Relaxed surfaces of Pd3Se (Cmcm)

Miller indices refer to the conventional cell with roughly a = 7.8 Å, b = 5.7 Å, c = 6.1 Å. A slab's termination, or an adsorbate's site, needn't be the most stable one. Unless it was free, the lattice is the bulk crystal's, which may come from another functional.

A (112) slab (18 Pd and 6 Se atoms), relaxed in RPBE with the first 8 atoms held:
24
Lattice="4.8266 0 0 -1.8873 11.1609 0 0 0 21.4274" pbc="T T F"
Pd 2.336 3.995 9.746
Se 2.569 8.822 10.264
Pd 0 5.379 10.714
Pd 0.148 8.257 10.653
Pd 1.47 10.959 10.714
Pd -0.148 2.501 10.774
Se 2.258 1.935 11.163
Pd 2.49 6.762 11.681
Se 1.032 1.294 7.381
Pd 3.408 0.987 8.138
Pd 0.124 3.392 8.146
Pd -0.963 7.973 8.092
Pd 1.444 9.344 8.169
Se 3.814 5.548 8.381
Pd 1.45 6.453 8.517
Pd -0.888 10.687 9.073
Pd 0.888 0.07 12.355
Pd 3.377 4.304 12.91
Se 1.013 5.209 13.047
Pd 3.383 1.414 13.259
Pd 0.963 2.785 13.335
Pd -0.124 7.365 13.281
Pd 1.418 9.771 13.289
Se -1.032 9.464 14.046

A (112) slab (18 Pd and 6 Se atoms), relaxed in RPBE with the first 14 atoms held:
24
Lattice="4.8266 0 0 -1.8873 11.1609 0 0 0 21.4274" pbc="T T F"
Se 1.032 1.294 6.131
Pd -0.963 7.973 6.842
Pd 3.408 0.987 6.888
Pd 0.124 3.392 6.896
Pd 1.444 9.344 6.919
Se 3.814 5.548 7.131
Pd 1.45 6.453 7.267
Pd -0.888 10.687 7.823
Pd 2.336 3.995 8.496
Se 2.569 8.822 9.014
Pd 0.148 8.257 9.403
Pd -0.148 2.501 9.524
Pd 0 5.379 9.464
Pd 1.47 10.959 9.464
Se 2.225 1.95 9.979
Pd 2.4 6.702 10.34
Pd 0.87 0.039 11.104
Pd 3.355 4.278 11.634
Se 0.994 5.185 11.831
Pd 3.37 1.363 12.039
Pd -0.222 7.308 11.985
Pd 1.362 9.71 12.012
Pd 0.938 2.755 12.105
Se -1.09 9.413 12.775

A (112) slab with O added as an adsorbate (1 O, 36 Pd and 12 Se atoms), relaxed in RPBE with the first 28 atoms held:
49
Lattice="9.6532 0 0 -1.8873 11.1609 0 0 0 21.4274" pbc="T T F"
Se 1.032 1.294 6.131
Se 5.858 1.294 6.131
Pd -0.963 7.973 6.842
Pd 3.864 7.973 6.842
Pd 3.408 0.987 6.888
Pd 8.235 0.987 6.888
Pd 0.124 3.392 6.896
Pd 4.95 3.392 6.896
Pd 1.444 9.344 6.919
Pd 6.27 9.344 6.919
Se 3.814 5.548 7.131
Se 8.641 5.548 7.131
Pd 1.45 6.453 7.267
Pd 6.276 6.453 7.267
Pd -0.888 10.687 7.823
Pd 3.938 10.687 7.823
Pd 2.336 3.995 8.496
Pd 7.163 3.995 8.496
Se 2.569 8.822 9.014
Se 7.395 8.822 9.014
Pd 0.148 8.257 9.403
Pd 4.975 8.257 9.403
Pd -0.148 2.501 9.524
Pd 4.678 2.501 9.524
Pd 0 5.379 9.464
Pd 4.827 5.379 9.464
Pd 1.47 10.959 9.464
Pd 6.296 10.959 9.464
Se 2.226 1.942 9.942
Se 7.066 1.991 10.035
Pd 7.26 6.7 10.283
Pd 2.436 6.65 10.375
Pd 3.823 11.145 11.059
Pd -0.975 11.159 11.054
Pd 8.222 4.277 11.647
Se 5.891 5.24 11.779
Se 0.954 5.261 11.829
Pd 3.372 4.414 11.937
Pd 1.009 2.806 12.04
Pd -0.277 7.346 12.011
Pd 4.614 7.323 12.011
Pd 1.397 9.652 11.987
Pd 6.209 9.691 11.992
Pd 3.337 1.285 12.105
Pd 8.294 1.334 12.055
Pd 5.829 2.72 12.102
Se 3.755 9.425 12.799
Se -1.08 9.478 12.82
O 4.092 2.847 13.16

A (112) slab with O added as an adsorbate (1 O, 36 Pd and 12 Se atoms), relaxed in RPBE with the first 28 atoms held:
49
Lattice="9.6532 0 0 -1.8873 11.1609 0 0 0 21.4274" pbc="T T F"
Se 1.032 1.294 6.131
Se 5.858 1.294 6.131
Pd -0.963 7.973 6.842
Pd 3.864 7.973 6.842
Pd 3.408 0.987 6.888
Pd 8.235 0.987 6.888
Pd 0.124 3.392 6.896
Pd 4.95 3.392 6.896
Pd 1.444 9.344 6.919
Pd 6.27 9.344 6.919
Se 3.814 5.548 7.131
Se 8.641 5.548 7.131
Pd 1.45 6.453 7.267
Pd 6.276 6.453 7.267
Pd -0.888 10.687 7.823
Pd 3.938 10.687 7.823
Pd 2.336 3.995 8.496
Pd 7.163 3.995 8.496
Se 2.569 8.822 9.014
Se 7.395 8.822 9.014
Pd 0.148 8.257 9.403
Pd 4.975 8.257 9.403
Pd -0.148 2.501 9.524
Pd 4.678 2.501 9.524
Pd 0 5.379 9.464
Pd 4.827 5.379 9.464
Pd 1.47 10.959 9.464
Pd 6.296 10.959 9.464
Se 7.054 1.948 9.964
Se 2.235 1.957 9.981
Pd 7.23 6.681 10.293
Pd 2.366 6.718 10.396
Pd 0.863 0.026 11.138
Pd 5.696 0.036 11.114
Pd 3.363 4.272 11.623
Pd 8.214 4.315 11.671
Se 5.84 5.195 11.827
Se 1.025 5.16 11.906
Pd 1.361 9.645 11.929
Pd 3.371 1.342 12.037
Pd 8.19 1.384 12.028
Pd -0.227 7.258 11.991
Pd 4.601 7.303 11.987
Pd 6.163 9.731 12.014
Pd 0.948 2.732 12.102
Pd 5.768 2.766 12.091
Se -1.135 9.367 12.752
Se 3.717 9.4 12.781
O -1.034 9.699 14.39

A (112) slab with CO added as an adsorbate (1 C, 1 O, 36 Pd and 12 Se atoms), relaxed in RPBE with the first 28 atoms held:
50
Lattice="9.6532 0 0 -1.8873 11.1609 0 0 0 21.4274" pbc="T T F"
Se 1.032 1.294 6.131
Se 5.858 1.294 6.131
Pd -0.963 7.973 6.842
Pd 3.864 7.973 6.842
Pd 3.408 0.987 6.888
Pd 8.235 0.987 6.888
Pd 0.124 3.392 6.896
Pd 4.95 3.392 6.896
Pd 1.444 9.344 6.919
Pd 6.27 9.344 6.919
Se 3.814 5.548 7.131
Se 8.641 5.548 7.131
Pd 1.45 6.453 7.267
Pd 6.276 6.453 7.267
Pd -0.888 10.687 7.823
Pd 3.938 10.687 7.823
Pd 2.336 3.995 8.496
Pd 7.163 3.995 8.496
Se 2.569 8.822 9.014
Se 7.395 8.822 9.014
Pd 0.148 8.257 9.403
Pd 4.975 8.257 9.403
Pd -0.148 2.501 9.524
Pd 4.678 2.501 9.524
Pd 0 5.379 9.464
Pd 4.827 5.379 9.464
Pd 1.47 10.959 9.464
Pd 6.296 10.959 9.464
Se 7.092 1.946 10.043
Se 2.239 1.959 9.963
Pd 7.235 6.713 10.342
Pd 2.407 6.718 10.353
Pd 0.834 0.068 11.077
Pd 5.668 0.085 11.126
Pd 3.306 4.28 11.605
Pd 8.144 4.308 11.624
Se 0.974 5.193 11.817
Se 5.788 5.207 11.8
Pd 3.319 1.384 12.049
Pd -0.211 7.319 11.988
Pd 4.616 7.344 11.996
Pd 1.341 9.744 12.014
Pd 6.163 9.764 12.016
Pd 0.902 2.771 12.107
Pd 5.668 2.802 12.156
Pd 8.112 1.457 12.277
Se -1.101 9.42 12.734
Se 3.709 9.435 12.77
C 8.532 1.328 14.131
O 8.722 1.285 15.268

A (112) slab with CO added as an adsorbate (1 C, 1 O, 36 Pd and 12 Se atoms), relaxed in RPBE with the first 28 atoms held:
50
Lattice="9.6532 0 0 -1.8873 11.1609 0 0 0 21.4274" pbc="T T F"
Se 1.032 1.294 6.131
Se 5.858 1.294 6.131
Pd -0.963 7.973 6.842
Pd 3.864 7.973 6.842
Pd 3.408 0.987 6.888
Pd 8.235 0.987 6.888
Pd 0.124 3.392 6.896
Pd 4.95 3.392 6.896
Pd 1.444 9.344 6.919
Pd 6.27 9.344 6.919
Se 3.814 5.548 7.131
Se 8.641 5.548 7.131
Pd 1.45 6.453 7.267
Pd 6.276 6.453 7.267
Pd -0.888 10.687 7.823
Pd 3.938 10.687 7.823
Pd 2.336 3.995 8.496
Pd 7.163 3.995 8.496
Se 2.569 8.822 9.014
Se 7.395 8.822 9.014
Pd 0.148 8.257 9.403
Pd 4.975 8.257 9.403
Pd -0.148 2.501 9.524
Pd 4.678 2.501 9.524
Pd 0 5.379 9.464
Pd 4.827 5.379 9.464
Pd 1.47 10.959 9.464
Pd 6.296 10.959 9.464
Se 2.225 1.941 9.866
Se 7.048 1.949 9.973
Pd 2.423 6.724 10.352
Pd 7.242 6.702 10.351
Pd 0.877 0.021 11.059
Pd 5.672 0.065 11.104
Pd 3.358 4.32 11.642
Pd 8.24 4.26 11.658
Se 0.977 5.21 11.779
Se 5.849 5.188 11.809
Pd 8.211 1.369 12.025
Pd -0.217 7.324 12.006
Pd 4.624 7.305 12.002
Pd 1.379 9.707 12.014
Pd 6.187 9.725 12.01
Pd 3.377 1.362 12.122
Pd 5.786 2.772 12.103
Pd 0.972 2.702 12.262
Se -1.09 9.429 12.765
Se 3.756 9.421 12.767
C 2.294 2.062 13.665
O 2.357 2.089 14.836

A (112) slab (24 Pd and 8 Se atoms), relaxed in RPBE:
32
Lattice="4.8266 0 0 -1.8873 11.1609 0 0 0 24.0333" pbc="T T F"
Se 1.055 1.017 7.38
Se 3.422 4.986 7.512
Pd 3.444 0.441 7.872
Pd 1.018 5.697 7.99
Pd -0.049 3.003 8.242
Pd 1.042 8.634 8.218
Pd 3.506 7.023 8.823
Pd -0.884 10.485 9.124
Pd 2.505 4.052 9.729
Se 2.416 8.81 10.182
Pd 0.124 5.403 10.637
Pd 1.48 11.088 10.589
Pd 0.031 8.369 10.949
Pd -0.083 2.575 10.994
Se 2.321 2.019 11.214
Pd 2.495 6.781 11.686
Pd 0.862 0.189 12.347
Se 1.036 4.951 12.819
Pd 3.44 4.395 13.039
Pd 1.439 9.761 13.084
Pd 3.233 1.567 13.397
Pd -0.011 7.043 13.445
Se -0.946 9.321 13.852
Pd 0.852 2.918 14.304
Pd 2.353 7.646 14.909
Pd 2.791 11.107 15.21
Pd 3.406 3.967 15.791
Pd 0.428 9.497 15.815
Pd 2.339 1.273 16.043
Pd -0.087 6.529 16.161
Se -0.065 1.984 16.521
Se 2.302 5.953 16.654

A (112) slab with C added as an adsorbate (1 C, 48 Pd and 16 Se atoms), relaxed in RPBE with the first 32 atoms held:
65
Lattice="9.6532 0 0 -1.8873 11.1609 0 0 0 24.0333" pbc="T T F"
Se 1.055 1.017 6.13
Se 5.882 1.017 6.13
Se 3.422 4.986 6.262
Se 8.248 4.986 6.262
Pd 3.444 0.441 6.622
Pd 8.27 0.441 6.622
Pd 1.018 5.697 6.74
Pd 5.844 5.697 6.74
Pd -0.049 3.003 6.992
Pd 4.778 3.003 6.992
Pd 1.042 8.634 6.968
Pd 5.868 8.634 6.968
Pd 3.506 7.023 7.573
Pd 8.332 7.023 7.573
Pd -0.884 10.485 7.874
Pd 3.943 10.485 7.874
Pd 2.505 4.052 8.479
Pd 7.332 4.052 8.479
Se 2.416 8.81 8.932
Se 7.242 8.81 8.932
Pd 1.48 11.088 9.339
Pd 6.307 11.088 9.339
Pd 0.124 5.403 9.387
Pd 4.951 5.403 9.387
Pd -0.083 2.575 9.744
Pd 4.744 2.575 9.744
Pd 0.031 8.369 9.699
Pd 4.858 8.369 9.699
Se 2.321 2.019 9.964
Se 7.148 2.019 9.964
Pd 2.495 6.781 10.436
Pd 7.321 6.781 10.436
Pd 0.846 0.158 10.901
Pd 5.606 0.311 11.24
Se 1.126 4.916 11.538
Se 5.922 4.852 11.527
Pd 3.503 4.42 11.925
Pd 8.362 4.484 11.889
Se -1.421 8.972 12.002
Pd 6.028 10.054 11.977
Pd 8.277 1.701 12.129
Pd 1.064 9.868 12.129
Pd 3.157 1.629 12.181
Pd 0.083 6.998 12.201
Pd 5.007 6.998 12.19
Se 3.69 9.167 12.385
Pd 5.692 2.766 13.02
Pd 1.013 3.204 13.398
Pd 2.525 7.275 13.607
Pd 7.36 7.553 13.838
Pd -1.365 10.819 13.761
C 0.701 10.518 14.045
Pd 2.744 10.848 14.073
Pd 5.029 9.065 14.43
Pd 7.301 0.695 14.486
Pd 7.956 3.548 14.499
Pd 3.599 3.781 14.673
Pd 0.163 5.787 14.716
Pd 0.389 8.711 14.651
Pd 2.508 1.168 14.888
Pd 4.976 6.242 14.884
Se -0.073 1.701 15.109
Se 5.088 1.811 15.269
Se 7.355 5.716 15.438
Se 2.549 5.78 15.534

A (112) slab (48 Pd and 16 Se atoms), relaxed in RPBE with the first 32 atoms held:
64
Lattice="9.6532 0 0 -1.8873 11.1609 0 0 0 24.0333" pbc="T T F"
Se 1.055 1.017 6.13
Se 5.882 1.017 6.13
Se 3.422 4.986 6.262
Se 8.248 4.986 6.262
Pd 3.444 0.441 6.622
Pd 8.27 0.441 6.622
Pd 1.018 5.697 6.74
Pd 5.844 5.697 6.74
Pd -0.049 3.003 6.992
Pd 4.778 3.003 6.992
Pd 1.042 8.634 6.968
Pd 5.868 8.634 6.968
Pd 3.506 7.023 7.573
Pd 8.332 7.023 7.573
Pd -0.884 10.485 7.874
Pd 3.943 10.485 7.874
Pd 2.505 4.052 8.479
Pd 7.332 4.052 8.479
Se 2.416 8.81 8.932
Se 7.242 8.81 8.932
Pd 1.48 11.088 9.339
Pd 6.307 11.088 9.339
Pd 0.124 5.403 9.387
Pd 4.951 5.403 9.387
Pd -0.083 2.575 9.744
Pd 4.744 2.575 9.744
Pd 0.031 8.369 9.699
Pd 4.858 8.369 9.699
Se 2.321 2.019 9.964
Se 7.148 2.019 9.964
Pd 2.495 6.781 10.436
Pd 7.321 6.781 10.436
Pd 0.863 0.187 11.086
Pd 5.692 0.191 11.092
Se 5.863 4.948 11.568
Se 1.037 4.95 11.568
Pd 3.44 4.394 11.787
Pd 8.269 4.4 11.792
Pd 1.439 9.762 11.83
Pd 6.266 9.758 11.83
Pd 3.231 1.566 12.144
Pd 8.06 1.573 12.144
Pd -0.005 7.047 12.189
Pd 4.819 7.043 12.187
Se -0.946 9.322 12.6
Se 3.878 9.321 12.593
Pd 0.854 2.92 13.057
Pd 5.676 2.912 13.051
Pd 2.357 7.647 13.656
Pd 7.182 7.638 13.651
Pd 7.617 11.114 13.949
Pd 2.791 11.107 13.957
Pd 3.409 3.961 14.54
Pd 8.23 3.955 14.542
Pd 0.43 9.499 14.563
Pd 5.255 9.493 14.557
Pd 2.342 1.273 14.79
Pd 7.166 1.268 14.789
Pd -0.085 6.516 14.898
Pd 4.744 6.52 14.901
Se -0.064 1.978 15.279
Se 4.766 1.979 15.277
Se 2.305 5.948 15.397
Se 7.131 5.945 15.398

A (112) slab with CH3 added as an adsorbate (1 C, 3 H, 48 Pd and 16 Se atoms), relaxed in RPBE with the first 32 atoms held:
68
Lattice="9.6532 0 0 -1.8873 11.1609 0 0 0 24.0333" pbc="T T F"
Se 1.055 1.017 6.13
Se 5.882 1.017 6.13
Se 3.422 4.986 6.262
Se 8.248 4.986 6.262
Pd 3.444 0.441 6.622
Pd 8.27 0.441 6.622
Pd 1.018 5.697 6.74
Pd 5.844 5.697 6.74
Pd -0.049 3.003 6.992
Pd 4.778 3.003 6.992
Pd 1.042 8.634 6.968
Pd 5.868 8.634 6.968
Pd 3.506 7.023 7.573
Pd 8.332 7.023 7.573
Pd -0.884 10.485 7.874
Pd 3.943 10.485 7.874
Pd 2.505 4.052 8.479
Pd 7.332 4.052 8.479
Se 2.416 8.81 8.932
Se 7.242 8.81 8.932
Pd 1.48 11.088 9.339
Pd 6.307 11.088 9.339
Pd 0.124 5.403 9.387
Pd 4.951 5.403 9.387
Pd -0.083 2.575 9.744
Pd 4.744 2.575 9.744
Pd 0.031 8.369 9.699
Pd 4.858 8.369 9.699
Se 2.321 2.019 9.964
Se 7.148 2.019 9.964
Pd 2.495 6.781 10.436
Pd 7.321 6.781 10.436
Pd 0.85 0.217 11.131
Pd 5.646 0.255 11.164
Se 5.922 4.945 11.534
Se 1.09 4.976 11.55
Pd 3.48 4.423 11.796
Pd 8.321 4.437 11.807
Pd 6.058 9.872 11.918
Pd 1.271 9.889 12.081
Pd 3.298 1.599 12.181
Pd 8.158 1.598 12.182
Pd -0.013 7.044 12.16
Pd 4.821 6.992 12.156
Se 3.65 9.153 12.262
Se -1.211 9.201 12.383
Pd 5.711 2.928 12.959
Pd 0.896 2.956 13.023
Pd 2.302 7.476 13.743
Pd 7.124 7.462 13.749
Pd 1.844 0.531 14.322
Pd 6.615 0.535 14.253
Pd 4.734 8.882 14.44
Se 4.309 1.468 14.537
Pd 7.966 3.63 14.462
Pd 3.181 3.669 14.48
Pd -0.079 8.844 14.537
Pd 7.149 10.222 14.483
Se 9.173 1.48 14.572
Pd -0.122 6.031 14.76
Pd 4.71 6.079 14.794
Pd 2.295 10.134 14.799
Se 2.266 5.694 15.427
Se 7.088 5.67 15.426
C 2.505 9.957 16.848
H 2.467 8.888 17.082
H 3.464 10.403 17.134
H 1.661 10.504 17.285

A (112) slab (48 Pd and 16 Se atoms), relaxed in RPBE with the first 32 atoms held:
64
Lattice="9.6532 0 0 -1.8873 11.1609 0 0 0 24.0333" pbc="T T F"
Se 1.055 1.017 6.13
Se 5.882 1.017 6.13
Se 3.422 4.986 6.262
Se 8.248 4.986 6.262
Pd 3.444 0.441 6.622
Pd 8.27 0.441 6.622
Pd 1.018 5.697 6.74
Pd 5.844 5.697 6.74
Pd -0.049 3.003 6.992
Pd 4.778 3.003 6.992
Pd 1.042 8.634 6.968
Pd 5.868 8.634 6.968
Pd 3.506 7.023 7.573
Pd 8.332 7.023 7.573
Pd -0.884 10.485 7.874
Pd 3.943 10.485 7.874
Pd 2.505 4.052 8.479
Pd 7.332 4.052 8.479
Se 2.416 8.81 8.932
Se 7.242 8.81 8.932
Pd 1.48 11.088 9.339
Pd 6.307 11.088 9.339
Pd 0.124 5.403 9.387
Pd 4.951 5.403 9.387
Pd -0.083 2.575 9.744
Pd 4.744 2.575 9.744
Pd 0.031 8.369 9.699
Pd 4.858 8.369 9.699
Se 2.321 2.019 9.964
Se 7.148 2.019 9.964
Pd 2.495 6.781 10.436
Pd 7.321 6.781 10.436
Pd 0.81 0.256 11.162
Pd 5.635 0.256 11.165
Se 1.068 4.995 11.557
Se 5.894 4.995 11.557
Pd 3.468 4.433 11.779
Pd 8.295 4.434 11.775
Pd 1.202 9.873 11.941
Pd 6.027 9.874 11.936
Pd 3.292 1.607 12.19
Pd 8.121 1.61 12.191
Pd -0.034 7.06 12.177
Pd 4.792 7.059 12.178
Se -1.229 9.236 12.422
Se 3.598 9.236 12.422
Pd 0.863 2.954 12.992
Pd 5.685 2.952 12.988
Pd 2.306 7.453 13.76
Pd 7.132 7.455 13.76
Pd 1.84 0.571 14.326
Pd 6.663 0.57 14.318
Pd 3.158 3.659 14.442
Pd 7.983 3.659 14.433
Pd -0.044 8.863 14.531
Pd 4.784 8.865 14.529
Pd 2.349 10.22 14.5
Pd 7.177 10.224 14.493
Se 4.334 1.491 14.608
Se 9.163 1.494 14.611
Pd -0.102 6.061 14.795
Pd 4.724 6.063 14.796
Se 2.285 5.678 15.449
Se 7.11 5.677 15.446
